Relaxed crystal structures

AgS2 (P21/c), relaxed in r2SCAN+rVV10:
{"group": "P2_1/c", "cell": {"a": 14.259, "b": 4.263, "c": 8.839, "beta": 98.94}, "sites": [["Ag", "4e", -0.06, 0.4546, 0.1692], ["Ag", "4e", 0.5216, 0.6283, 0.3622], ["S", "4e", 0.0993, 0.2726, 0.103], ["S", "4e", 0.1995, 0.5784, 0.23], ["S", "4e", 0.271, 0.3555, 0.4127], ["S", "4e", 0.4029, 0.1603, 0.3735]]}

Ag4SnSe5 (I4/m), relaxed in r2SCAN+rVV10:
{"group": "I4/m", "cell": {"a": 8.788, "c": 5.512}, "sites": [["Ag", "8h", 0.2073, 0.3922, 0], ["Sn", "2a", 0, 0, 0], ["Se", "2b", 0, 0, 0.5], ["Se", "8h", 0.081, 0.7049, 0]]}

Ag4SnSe5 (P21/c), relaxed in r2SCAN+rVV10:
{"group": "P2_1/c", "cell": {"a": 18.005, "b": 7.906, "c": 6.857, "beta": 115.19}, "sites": [["Ag", "4e", 0.093, 0.6446, 0.2135], ["Ag", "4e", 0.1146, 0.1459, 0.486], ["Ag", "4e", 0.5004, 0.6161, 0.237], ["Ag", "4e", 0.3033, 0.123, 0.6933], ["Sn", "4e", 0.3038, -0.1266, 0.194], ["Se", "4e", 0.2006, 0.0975, 0.9058], ["Se", "4e", 0.2126, 0.8764, 0.4233], ["Se", "4e", 0.3923, 0.1269, 0.4517], ["Se", "4e", 0.4076, 0.866, 0.9925], ["Se", "4e", 0.0072, 0.137, 0.0788]]}

Ag2Cd2SnSe5 (C2/m), relaxed in r2SCAN+rVV10:
{"group": "I2/m", "cell": {"a": 9.031, "b": 5.566, "c": 8.842, "beta": 90.83}, "sites": [["Ag", "4i", 0.4007, 0, 0.2032], ["Cd", "4i", 0.1977, 0, 0.6055], ["Sn", "2a", 0, 0, 0], ["Se", "2b", 0, 0.5, 0], ["Se", "4i", 0.707, 0, 0.0895], ["Se", "4i", 0.0919, 0, 0.2983]]}
